Relaxed structures from a DFT study of an O vacancy near the interface of amorphous SiO2 on amorphous InGaZnO4

They can include metastable forms and reference structures, such as a clean host or a free molecule. Learned potentials proposed many of the starting structures, and made any amorphous part.

A reaction's end (Ga20H2In20O149Si35Zn20), relaxed in r2SCAN:
246
Lattice="11 0 0 0 11 0 0 0 26.3236" pbc="T T T"
O 4.751 10.313 0.044
Si 9.313 10.086 0.098
O 7.619 9.981 0.16
O 9.761 0.56 0.419
O 6.723 1.91 0.407
O 1.54 7.5 0.516
Zn 8.844 2.155 0.632
O 4.629 3.766 0.579
Zn 0.449 5.8 0.591
Ga 6.282 0.174 0.713
O 2.156 2.527 0.729
O 2.106 10.455 0.809
In 5.393 5.817 0.913
O 9.543 6.04 0.993
O 6.637 7.484 1.156
O 9.994 9.051 1.175
In 8.632 7.579 1.911
Ga 0.921 8.739 1.907
Zn 2.995 3.907 1.979
In 1.91 1.029 2.198
O 9.054 3.258 2.185
O 1.071 4.764 2.201
O 6.062 10.797 2.472
O 4.307 5.438 2.669
Zn 4.625 9.397 2.687
O 2.712 8.48 2.827
Ga 10.69 3.651 2.877
O 6.006 2.874 3.118
O 10.968 7.498 3.091
O 0.748 10.273 3.138
O 0.469 2.056 3.326
O 3.524 10.952 3.32
O 3.155 2.558 3.434
Zn 7.874 2.533 3.496
Zn 3.672 7.018 3.741
O 8.174 8.561 3.677
Ga 5.576 4.541 3.754
Zn 7.423 10.308 3.83
O 7.036 5.657 3.919
Zn 0.816 5.936 3.919
In 5.056 1.235 3.977
O 8.589 0.827 4.194
O 5.141 8.247 4.235
Ga 2.263 9.864 4.154
O 10.357 4.58 4.501
In 10.669 0.627 4.635
Zn 6.848 7.438 4.848
In 9.977 8.193 4.801
O 2.44 6.168 4.947
Ga 2.579 2.239 5.166
O 6.181 10.909 5.244
O 1.782 0.584 5.394
O 4.785 4.596 5.416
O 7.338 3.113 5.472
In 8.36 4.974 5.459
O 2.671 9.032 5.709
O 10.573 9.87 5.763
O 4.29 1.93 5.902
O 8.62 6.998 5.881
Zn 5.034 9.36 5.936
O 0.233 7.046 6.125
In 7.973 1.232 6.306
O 10.153 1.896 6.273
O 1.906 3.594 6.274
Zn 10.904 3.697 6.278
Ga 3.197 5.011 6.275
Ga 1.937 7.553 6.548
Ga 5.661 3.473 6.659
O 6.241 7.975 6.863
O 9.534 4.806 7.291
In 2.029 10.519 7.26
O 6.739 4.867 7.43
O 6.185 1.809 7.538
O 3.069 6.402 7.464
Ga 10.063 6.658 7.532
O 8.169 10.528 7.484
Zn 10.046 9.864 7.634
O 4.261 10.182 7.551
Ga 4.528 0.999 7.656
O 4.082 3.94 7.894
Ga 7.529 8.838 7.858
O 2.773 1.321 8.204
Zn 5.753 6.592 8.191
O 1.643 8.638 8.2
Zn 10.424 1.709 8.294
O 9.237 8.153 8.305
O 0.337 0.022 8.442
O 8.542 2.233 8.4
Ga 2.45 3.099 8.448
Ga 8.021 4.045 8.541
O 0.614 3.277 8.751
O 0.43 6.199 8.81
Ga 6.879 1.434 9.299
In 2.384 6.989 9.448
O 4.447 7.675 9.433
O 6.833 9.091 9.56
O 5.063 0.77 9.651
Ga 10.839 4.698 9.664
O 6.65 3.28 9.821
Zn 4.907 4.2 9.837
In 4.749 9.682 9.751
O 9.001 4.855 9.91
O 6.414 6.004 9.993
Zn 0.962 9.661 9.954
O 3.157 3.15 10.26
O 3.668 5.67 10.744
O 2.8 10.211 10.652
O 7.721 0.683 10.762
In 8.403 9.586 10.804
O 10.347 10.299 10.848
In 3.135 1.203 10.927
Ga 7.904 5.844 11.126
Ga 5.095 6.903 11.119
O 1.424 8.014 11.104
O 0.575 4.999 11.343
O 9.808 2.508 11.409
In 7.768 2.682 11.596
Zn 2.456 4.397 11.589
O 8.949 7.291 11.61
Ga 10.599 0.883 11.779
O 4.699 8.73 11.943
O 1.279 1.601 11.959
In 0.12 6.934 12.345
O 5.841 2.552 12.414
H 6.035 6.608 12.365
O 7.765 4.595 12.5
Zn 10.537 3.875 12.594
In 2.675 8.933 12.717
O 7.54 9.491 12.69
O 3.633 1.238 13.015
O 9.895 0.114 13.385
Zn 7.893 0.235 13.533
Si 5.141 1.572 13.53
O 2.369 4.195 13.516
H 4.306 5.766 13.487
O 2.074 6.895 13.479
Zn 8.441 7.934 13.475
Ga 5.723 9.26 13.454
O 5.932 0.148 13.621
O 10.231 5.529 13.667
O 10.329 8.432 13.656
O 1.323 10.176 13.726
In 1.883 2.059 13.957
O 8.173 2.138 14.036
Si 2.958 5.645 14.066
Si 10.786 9.917 14.113
O 10.834 2.738 14.159
In 6.627 3.837 14.195
O 6.68 7.997 14.515
O 4.048 9.232 14.482
O 5.223 2.461 14.856
Si 9.462 2.549 14.978
Si 9.709 5.472 15.187
O 6.187 5.447 15.273
O 8.589 6.639 15.412
O 8.941 4.044 15.457
Si 6.938 6.801 15.588
O 3.132 5.688 15.669
O 10.317 10.064 15.675
O 2.115 2.005 15.931
Si 4.031 9.684 16.056
O 9.691 1.577 16.236
O 10.959 5.59 16.182
O 5.34 10.608 16.273
O 2.713 10.496 16.506
O 7.86 10.789 16.508
Si 9.462 0.021 16.653
Si 2.443 0.994 17.111
O 4.351 3.767 17.091
Si 3.456 5.096 17.134
O 6.58 7.265 17.088
O 4.207 8.431 17.052
Si 6.462 0.199 17.248
O 6.277 1.804 17.409
Si 0.487 5.458 17.695
O 1.981 4.837 17.79
Si 4.914 2.53 17.947
Si 5.186 7.465 17.894
O 3.749 1.413 17.997
O 4.318 6.116 18.062
O 1.224 0.966 18.174
O 9.912 10.752 18.172
O 0.507 6.97 18.287
O 10.45 4.542 18.537
O 6.394 10.549 18.733
Si 10.904 0.707 19.035
O 10.035 2.045 19.314
O 5.675 8.083 19.32
O 5.303 3.075 19.43
O 2.545 8.105 19.598
Si 1.1 7.377 19.721
Si 10.272 3.555 19.803
Si 5.805 9.607 19.898
O 4.28 9.961 20.337
O 0.302 0.027 20.435
O 3.084 4.014 20.458
O 0.108 8.399 20.488
O 1.292 6.035 20.59
O 0.609 3.522 20.698
Si 4.665 3.839 20.684
O 9.044 4.075 20.74
O 5.251 5.342 20.872
Si 3.285 8.808 20.867
Si 1.732 4.58 21.107
O 6.671 9.765 21.247
Si 0.573 9.718 21.324
O 4.022 7.64 21.732
O 2.132 9.538 21.734
O 4.923 2.996 22.038
Si 4.995 6.395 22.072
Si 8.778 3.94 22.328
O 6.46 6.947 22.427
O 7.499 3.005 22.591
O 1.885 4.719 22.703
O 10.769 9.843 22.695
Si 6.696 10.343 22.78
O 6.015 0.808 22.88
O 8.878 8.024 22.851
Si 6.055 2.406 23.02
O 10.13 3.406 23.031
O 8.505 5.391 23.065
O 8.274 10.584 23.11
Si 7.826 6.874 23.242
O 4.351 5.558 23.331
Si 9.395 9.47 23.411
O 6.032 9.336 23.83
Si 2.896 5.069 23.899
O 5.712 2.859 24.539
Si 10.559 3.433 24.599
O 2.345 6.365 24.717
O 0.731 2.347 24.829
O 2.951 3.713 24.797
O 7.556 6.933 24.849
O 9.689 9.42 24.99
O 2.99 0.939 25.123
O 2.822 9.101 25.072
O 10.901 4.927 25.181
Si 2.24 2.38 25.436
O 9.128 3.17 25.356
In 8.696 5.268 25.642
In 6.169 8.466 25.648
Si 2.738 7.591 25.705
Si 3.149 10.49 25.891
Si 5.927 3.216 26.1
O 4.292 7.294 26.184
O 6.855 4.561 26.292

A reaction's end (Ga20H2In20O149Si35Zn20), relaxed in HSE06:
246
Lattice="11 0 0 0 11 0 0 0 26.3236" pbc="T T T"
Si 9.305 10.067 0.082
O 7.615 9.954 0.182
O 9.749 0.541 0.371
O 6.729 1.893 0.407
O 1.571 7.497 0.522
Zn 8.851 2.143 0.616
O 4.655 3.74 0.572
Zn 0.438 5.813 0.606
Ga 6.282 0.157 0.719
O 2.191 2.497 0.747
O 2.17 10.453 0.824
In 5.396 5.784 0.884
O 9.526 6.048 0.993
O 6.65 7.438 1.105
O 10.004 9.044 1.154
In 8.617 7.607 1.865
Ga 0.961 8.727 1.923
Zn 3.007 3.884 1.997
In 1.932 1.007 2.218
O 9.071 3.219 2.194
O 1.068 4.737 2.195
O 6.053 10.788 2.479
O 4.34 5.419 2.661
Zn 4.628 9.399 2.754
Ga 10.708 3.611 2.874
O 2.739 8.477 2.857
O 0.005 7.489 3.081
O 0.777 10.266 3.124
O 6.013 2.848 3.175
O 0.469 2.012 3.324
O 3.526 10.953 3.373
Zn 7.881 2.508 3.503
O 3.154 2.55 3.468
O 8.189 8.569 3.64
Ga 5.577 4.522 3.778
Zn 3.695 7.001 3.754
Zn 7.431 10.317 3.85
O 7.041 5.62 3.927
Zn 0.827 5.913 3.914
In 5.056 1.224 4.018
O 8.59 0.834 4.238
Ga 2.254 9.859 4.184
O 5.164 8.227 4.273
O 10.381 4.537 4.497
In 10.666 0.628 4.668
Zn 6.875 7.422 4.84
In 9.981 8.172 4.762
O 2.45 6.145 4.942
Ga 2.599 2.223 5.2
O 6.184 10.916 5.264
O 1.778 0.585 5.427
O 4.791 4.587 5.443
In 8.417 4.957 5.4
O 7.337 3.142 5.546
O 2.695 9.033 5.73
O 10.643 9.828 5.694
O 8.626 6.974 5.811
O 4.304 1.916 5.937
Zn 5.073 9.356 5.983
O 0.236 7.036 6.101
O 10.123 1.884 6.307
O 1.911 3.581 6.294
Zn 10.903 3.674 6.311
Ga 3.198 5.011 6.29
In 7.951 1.257 6.359
Ga 1.931 7.554 6.543
Ga 5.675 3.505 6.707
O 6.292 8.015 6.918
O 9.51 4.803 7.254
In 2.077 10.512 7.282
O 8.279 10.507 7.375
O 3.08 6.42 7.451
Ga 10.078 6.629 7.511
O 6.19 1.867 7.638
O 6.672 4.881 7.577
Zn 10.124 9.803 7.569
O 4.288 10.209 7.593
Ga 4.553 1.024 7.703
O 4.043 3.923 7.904
Ga 7.583 8.891 7.886
O 2.786 1.313 8.239
Zn 5.78 6.652 8.244
O 1.626 8.637 8.191
Zn 10.388 1.667 8.319
O 9.261 8.123 8.26
O 0.362 0.004 8.409
Ga 2.412 3.086 8.434
O 8.514 2.252 8.503
Ga 8.004 4.06 8.602
O 0.58 3.26 8.741
O 0.474 6.173 8.762
In 2.384 7.016 9.425
Ga 6.848 1.577 9.48
O 4.424 7.718 9.463
O 6.891 9.303 9.556
O 5.057 0.814 9.711
Ga 10.87 4.703 9.658
Zn 4.83 4.13 9.823
O 9.047 4.978 9.83
In 4.782 9.712 9.78
O 6.64 3.399 9.993
Zn 0.925 9.701 9.979
O 6.547 6.361 10.071
O 3.086 3.138 10.264
O 3.668 5.632 10.636
O 2.801 10.2 10.649
O 10.279 10.45 10.76
In 3.079 1.196 10.883
In 8.356 9.776 10.903
O 7.654 0.839 10.971
Ga 8.088 6.065 10.988
Ga 5.057 6.895 11.138
O 1.452 8.051 11.132
O 0.595 5.049 11.312
O 9.74 2.646 11.515
Zn 2.467 4.435 11.602
O 9.095 7.432 11.647
Ga 10.494 0.991 11.776
O 1.229 1.567 11.922
O 4.781 8.787 11.928
In 7.704 2.785 11.967
O 7.832 4.854 12.376
In 0.193 6.934 12.365
H 5.54 6.388 12.537
O 5.705 2.709 12.615
Zn 10.798 3.853 12.702
In 2.74 8.986 12.679
O 7.597 9.505 12.804
O 3.618 1.119 12.929
O 9.923 0.048 13.343
H 7.46 5.109 13.253
O 2.277 6.816 13.401
O 2.047 4.149 13.507
Ga 5.771 9.26 13.471
O 5.952 0.172 13.635
Si 5.065 1.525 13.581
Zn 8.579 7.99 13.552
Zn 7.922 0.242 13.709
O 10.322 5.542 13.696
O 10.494 8.429 13.725
O 1.396 10.268 13.77
In 1.806 1.707 13.957
O 8.211 2.112 14.051
Si 2.83 5.471 14.144
Si 10.851 9.947 14.133
O 10.841 2.584 14.172
In 5.022 4.241 14.155
O 6.686 7.92 14.502
O 4.075 9.261 14.451
O 6.696 5.244 14.73
O 4.826 2.306 14.942
Si 9.459 2.555 15.004
Si 9.793 5.476 15.214
Si 7.022 6.633 15.432
O 8.687 6.681 15.414
O 9.128 4.049 15.534
O 10.355 10.112 15.681
O 2.892 5.692 15.766
O 1.989 1.849 15.928
Si 4.072 9.646 16.04
O 0.017 5.673 16.23
O 9.665 1.591 16.285
O 5.369 10.57 16.283
O 7.872 10.79 16.476
O 2.76 10.413 16.561
Si 9.474 0.039 16.667
O 6.448 6.793 16.927
O 4.297 8.333 16.929
O 4.317 3.832 17.043
Si 2.424 0.913 17.127
Si 6.481 0.215 17.23
Si 3.321 5.095 17.214
O 6.249 1.815 17.36
Si 0.427 5.447 17.757
Si 5.199 7.339 17.806
O 3.723 1.449 17.947
Si 4.888 2.553 17.877
O 1.897 4.767 17.914
O 4.18 6.125 18.122
O 1.259 0.838 18.245
O 9.9 10.726 18.184
O 0.456 6.939 18.38
O 10.361 4.53 18.548
O 6.455 10.577 18.717
Si 10.903 0.651 19.066
O 5.819 8.054 19.131
O 10.066 2.011 19.31
O 5.264 3.101 19.359
O 2.528 8.089 19.586
Si 10.248 3.522 19.803
Si 1.103 7.349 19.782
Si 5.868 9.55 19.806
O 4.33 9.877 20.207
O 3.081 3.949 20.522
O 0.246 10.988 20.487
O 1.352 6.023 20.65
O 0.136 8.366 20.572
O 0.59 3.532 20.685
Si 4.672 3.807 20.667
O 9.019 3.999 20.753
O 5.24 5.316 20.845
Si 3.313 8.792 20.818
Si 1.73 4.545 21.139
O 6.682 9.682 21.189
Si 0.612 9.699 21.367
O 4.067 7.634 21.676
O 2.198 9.571 21.693
O 5.001 2.948 21.989
Si 4.997 6.366 22.047
Si 8.794 3.896 22.346
O 6.467 6.888 22.417
O 7.542 2.945 22.649
O 1.854 4.666 22.739
Si 6.748 10.288 22.71
O 6.058 0.748 22.823
O 8.902 7.979 22.82
O 10.85 9.778 22.766
Si 6.088 2.341 23.006
O 10.157 3.393 23.042
O 8.516 5.357 23.044
O 8.333 10.538 22.989
Si 7.843 6.838 23.218
O 4.319 5.54 23.289
Si 9.422 9.422 23.384
O 6.123 9.294 23.794
Si 2.883 5.056 23.903
O 5.702 2.771 24.523
Si 10.578 3.447 24.61
O 2.353 6.366 24.71
O 2.962 3.716 24.821
O 7.58 6.91 24.822
O 0.744 2.364 24.863
O 9.628 9.384 24.973
O 2.99 0.933 25.116
O 2.833 9.096 25.072
O 10.9 4.943 25.184
O 9.151 3.187 25.366
Si 2.256 2.374 25.453
In 8.699 5.267 25.645
In 6.191 8.447 25.62
Si 2.755 7.586 25.699
Si 3.175 10.488 25.882
Si 5.933 3.183 26.071
O 6.845 4.541 26.222
O 4.309 7.275 26.159
O 4.784 10.312 26.312

A reaction's end (Ga20H2In20O149Si35Zn20), relaxed in HSE06:
246
Lattice="11 0 0 0 11 0 0 0 26.3236" pbc="T T T"
Si 9.311 10.075 0.079
O 7.62 9.968 0.159
O 9.754 0.549 0.374
O 6.72 1.905 0.41
O 1.553 7.506 0.518
Zn 8.849 2.148 0.603
O 4.639 3.767 0.566
Zn 0.438 5.812 0.59
Ga 6.277 0.165 0.697
O 2.172 2.508 0.719
O 2.155 10.465 0.808
In 5.386 5.808 0.898
O 9.531 6.054 0.988
O 6.647 7.458 1.11
O 9.994 9.052 1.163
In 8.619 7.602 1.869
Ga 0.936 8.727 1.92
Zn 2.995 3.887 1.975
In 1.923 1.018 2.194
O 9.062 3.229 2.175
O 1.059 4.747 2.189
O 6.047 10.781 2.453
O 4.318 5.428 2.659
Zn 4.615 9.395 2.719
O 2.718 8.477 2.841
Ga 10.693 3.625 2.867
O 5.992 2.852 3.143
O 10.986 7.493 3.09
O 0.762 10.269 3.115
O 0.461 2.025 3.303
O 3.519 10.947 3.347
O 3.138 2.54 3.431
Zn 7.867 2.527 3.483
O 8.176 8.556 3.64
Zn 3.668 7.005 3.748
Ga 5.561 4.521 3.76
Zn 7.425 10.309 3.811
O 7.022 5.621 3.921
Zn 0.816 5.915 3.906
In 5.051 1.217 3.984
O 8.584 0.828 4.195
O 5.142 8.228 4.247
Ga 2.249 9.862 4.164
O 10.355 4.553 4.489
In 10.661 0.62 4.621
Zn 6.855 7.418 4.821
In 9.965 8.164 4.776
O 2.433 6.154 4.949
Ga 2.573 2.214 5.164
O 6.18 10.9 5.227
O 1.763 0.566 5.395
O 4.768 4.575 5.422
In 8.376 4.963 5.428
O 7.343 3.119 5.484
O 2.642 9.023 5.715
O 10.551 9.851 5.702
O 8.609 6.976 5.826
O 4.281 1.909 5.888
Zn 5.062 9.349 5.946
O 0.22 7.046 6.125
In 7.975 1.238 6.299
O 10.147 1.878 6.265
O 1.896 3.576 6.25
Zn 10.897 3.68 6.274
Ga 3.178 4.99 6.279
Ga 1.925 7.538 6.548
Ga 5.66 3.475 6.661
O 6.266 7.982 6.883
O 9.519 4.811 7.275
In 2.027 10.501 7.263
O 8.185 10.53 7.449
O 6.168 1.807 7.524
O 6.716 4.857 7.454
O 3.034 6.377 7.467
Ga 10.075 6.644 7.536
O 4.259 10.175 7.545
Ga 4.514 0.992 7.637
Zn 10.053 9.844 7.576
O 4.056 3.911 7.895
Ga 7.543 8.858 7.865
O 2.76 1.304 8.167
Zn 5.801 6.6 8.207
O 1.647 8.626 8.205
Zn 10.412 1.687 8.287
O 9.239 8.142 8.261
O 8.525 2.238 8.385
O 0.327 10.991 8.426
Ga 2.438 3.064 8.462
Ga 8.023 4.045 8.528
O 0.607 3.266 8.745
O 0.428 6.187 8.82
Ga 6.843 1.46 9.282
In 2.392 6.991 9.443
O 4.454 7.673 9.442
O 5.046 0.765 9.637
O 6.848 9.137 9.56
Ga 10.85 4.686 9.671
In 4.744 9.679 9.736
O 6.637 3.29 9.825
Zn 4.877 4.167 9.821
O 9.013 4.814 9.909
O 6.47 6.055 10.01
Zn 0.958 9.653 9.971
O 3.135 3.107 10.27
O 2.812 10.209 10.646
O 7.705 0.719 10.721
O 3.686 5.645 10.713
In 8.382 9.685 10.811
O 10.343 10.318 10.867
In 3.147 1.181 10.977
Ga 7.942 5.825 11.131
Ga 5.109 6.887 11.115
O 1.442 7.991 11.117
O 0.577 4.979 11.352
O 9.818 2.469 11.463
In 7.785 2.678 11.574
Zn 2.463 4.399 11.587
O 8.993 7.247 11.634
Ga 10.629 0.864 11.851
O 1.308 1.569 12.022
O 4.708 8.722 11.954
O 5.897 2.528 12.442
H 5.989 6.563 12.396
In 0.129 6.917 12.357
O 7.8 4.566 12.497
Zn 10.53 3.863 12.62
In 2.698 8.883 12.737
O 7.565 9.509 12.694
O 3.671 1.262 13.04
O 9.924 0.076 13.436
O 2.411 4.189 13.518
H 4.333 5.77 13.503
O 2.097 6.872 13.485
Zn 8.463 7.931 13.45
Ga 5.745 9.245 13.455
Zn 7.918 0.217 13.649
Si 5.184 1.563 13.553
O 5.953 0.132 13.653
O 10.263 5.513 13.696
O 10.346 8.4 13.685
O 1.348 10.105 13.739
In 1.928 2.092 13.991
O 8.216 2.126 14.095
Si 2.989 5.634 14.078
Si 10.817 9.873 14.149
O 10.87 2.727 14.185
In 6.689 3.809 14.207
O 6.729 7.978 14.502
O 4.088 9.211 14.497
O 5.277 2.454 14.872
Si 9.512 2.538 15.02
O 6.235 5.434 15.24
Si 9.747 5.462 15.214
O 8.624 6.617 15.442
O 8.999 4.03 15.501
Si 6.979 6.783 15.578
O 3.153 5.664 15.679
O 10.352 10.03 15.711
O 2.131 1.97 15.955
Si 4.071 9.664 16.067
O -0.001 5.597 16.2
O 9.753 1.552 16.262
O 5.379 10.584 16.294
O 2.755 10.475 16.514
O 7.896 10.8 16.51
Si 9.501 0.001 16.676
Si 2.47 0.961 17.13
O 4.359 3.748 17.108
Si 3.48 5.085 17.146
O 6.605 7.245 17.073
O 4.237 8.412 17.058
Si 6.496 0.192 17.262
O 6.293 1.791 17.431
Si 0.513 5.46 17.713
O 2.008 4.85 17.809
Si 5.223 7.448 17.889
O 3.771 1.393 18.012
Si 4.928 2.514 17.962
O 4.357 6.101 18.059
O 1.259 0.906 18.197
O 9.932 10.731 18.198
O 0.515 6.968 18.309
O 10.478 4.533 18.541
O 6.442 10.535 18.74
Si 10.932 0.682 19.053
O 10.081 2.033 19.306
O 5.72 8.07 19.308
O 5.308 3.062 19.442
O 2.559 8.103 19.6
Si 1.12 7.372 19.736
Si 10.294 3.541 19.799
Si 5.841 9.59 19.892
O 4.314 9.941 20.322
O 0.308 0.017 20.463
O 3.092 3.988 20.491
O 0.138 8.39 20.511
O 1.325 6.029 20.593
O 0.617 3.525 20.71
Si 4.674 3.819 20.699
O 9.051 4.041 20.722
O 5.253 5.323 20.879
Si 3.31 8.803 20.86
Si 1.743 4.574 21.12
O 6.698 9.754 21.241
Si 0.604 9.708 21.342
O 4.041 7.633 21.721
O 2.169 9.545 21.728
O 4.945 2.974 22.044
Si 5 6.383 22.069
Si 8.789 3.929 22.31
O 6.463 6.932 22.424
O 7.516 2.995 22.589
O 1.88 4.727 22.714
O 10.811 9.81 22.72
O 8.888 8.014 22.827
Si 6.737 10.335 22.767
O 6.052 0.795 22.881
Si 6.081 2.39 23.021
O 10.136 3.406 23.023
O 8.517 5.387 23.016
O 8.317 10.576 23.076
Si 7.842 6.86 23.215
O 4.344 5.558 23.326
Si 9.416 9.449 23.398
O 6.088 9.325 23.82
Si 2.896 5.071 23.903
O 5.735 2.843 24.537
Si 10.558 3.452 24.59
O 2.354 6.363 24.729
O 0.727 2.369 24.835
O 2.953 3.712 24.794
O 7.579 6.912 24.822
O 9.672 9.389 24.98
O 2.975 0.937 25.095
O 2.823 9.101 25.066
O 10.885 4.945 25.172
O 9.13 3.19 25.346
Si 2.239 2.378 25.427
In 8.693 5.271 25.647
In 6.187 8.451 25.624
Si 2.746 7.597 25.705
Si 3.163 10.496 25.869
Si 5.936 3.211 26.095
O 4.299 7.296 26.177
O 6.855 4.558 26.287
O 4.769 10.326 26.308
